Relaxed point defects in Sr12Al14O33 (P1)

Each is one defect in a periodic cell, named by the atoms that it adds and removes. Nearby atoms may have rearranged, and its site needn't be the most stable one. Unless it was free, the lattice is the bulk crystal's, which may come from another functional.

One Sr vacancy (Al28O66Sr23), relaxed in r2SCAN:
117
Lattice="0.0045 -0.0432 12.3104 -12.3381 -0.0039 -0.0052 -12.3375 -12.434 12.3481" pbc="T T T"
Al -12.337 -0.036 0.028
O -1.401 -0.606 0.89
Al -2.899 -0.204 1.719
O -3.576 -1.818 2.122
O -9.62 -0.583 3.305
O -13.301 -2.663 3.864
O -7.959 -2.732 4.16
Al -6.329 -3.379 4.493
Sr -2.988 -1.676 4.6
Al -9.26 -1.636 4.629
Al -12.142 -3.417 4.848
O -10.527 -2.73 5.182
O -6.731 -4.891 5.288
O -5.321 -2.307 5.409
O -8.71 -0.564 5.92
Sr -6.151 -0.027 5.89
Al -18.518 -6.234 6.243
Sr -12.345 -6.226 6.44
O -12.766 -3.733 6.505
O -14.622 -7.026 6.987
O -10.06 -5.425 7.008
O -2.619 -1.854 7.168
O -7.468 -6.785 7.314
O -17.222 -5.7 7.308
Al -3.288 -0.236 7.507
Al -13.89 -3.139 7.725
Sr -10.58 -3.11 7.713
Sr -4.902 -3.126 7.766
Al -9.059 -6.435 7.986
Al -15.624 -6.023 7.972
O -4.922 -0.58 8.103
O -9.743 -8.059 8.294
O -14.965 -4.403 8.317
O -10.026 -0.807 8.504
O -12.793 -2.56 8.972
Sr -12.307 -0.058 9.071
O -15.934 -6.722 9.574
O -8.708 -5.824 9.606
Sr -18.471 -6.329 9.68
O -19.323 -8.635 9.97
O -5.394 -3.926 9.966
O -10.567 -3.684 10.214
O -14.146 -8.893 10.292
O -6.91 -1.068 10.256
Al -12.527 -9.56 10.628
Al -12.154 -2.966 10.585
Sr -9.214 -8.014 10.843
Sr -9.163 -1.448 10.796
Al -15.414 -7.804 10.854
Al -9.297 -4.731 10.852
Sr -15.515 -4.522 10.877
Al -18.29 -9.577 10.988
O -11.789 -1.363 11.239
O -12.869 -11.171 11.275
O -16.696 -8.872 11.397
Al -6.326 -3.864 11.444
O -8.101 -3.608 11.448
O -11.527 -8.551 11.604
O -13.165 -3.979 11.552
O -14.831 -6.719 12.103
Sr -12.352 -6.255 12.149
O -9.89 -5.834 12.084
O -6.16 -5.511 12.075
Sr -6.161 -0.231 12.35
O -18.994 -9.954 12.577
O -5.722 -2.709 12.674
O -16.271 -11.678 13.048
O -8.409 -0.876 13.057
O -23.313 -11.877 13.275
O -8.779 -8.071 13.348
O -15.813 -4.427 13.418
Al -9.51 -6.477 13.701
Al -15.175 -6.054 13.722
Al -20.059 -9.393 13.868
Sr -16.763 -9.446 13.919
Sr -11.014 -9.434 13.902
Al -4.612 -3.187 13.949
Sr -13.648 -3.072 13.874
Sr -7.964 -3.093 13.971
Al -21.8 -12.291 14.065
O -11.124 -6.854 14.319
O -13.564 -5.679 14.347
O -21.144 -10.652 14.424
Sr -6.185 -6.219 14.386
O -16.17 -7.108 14.66
O -8.555 -5.433 14.686
O -18.937 -8.783 15.084
O -5.7 -3.799 15.189
Al -12.34 -6.28 15.451
O -15.039 -11.92 15.649
O -11.678 -10.27 16.187
O -16.722 -9.777 16.445
O -10.798 -9.02 16.353
O -13.04 -7.477 16.537
O -11.693 -5.094 16.576
Al -18.356 -9.124 16.732
Sr -21.636 -10.851 16.916
Al -15.417 -10.857 16.958
Sr -15.526 -7.56 16.999
Sr -9.175 -4.99 17.012
Al -12.548 -9.054 17.194
O -14.176 -9.743 17.523
O -19.359 -10.2 17.648
O -17.999 -7.611 17.554
O -15.937 -11.925 18.272
O -11.981 -8.792 18.864
O -22.091 -10.652 19.463
Al -21.374 -12.248 19.841
Sr -19.852 -9.33 19.935
Sr -14.123 -9.394 20.046
Al -10.819 -9.375 20.047
O -19.737 -11.786 20.365
O -14.609 -11.703 20.869
O -11.877 -9.958 21.324
Al -18.537 -12.396 21.523
O -17.817 -11.142 22.544
Sr -15.388 -11.173 23.158
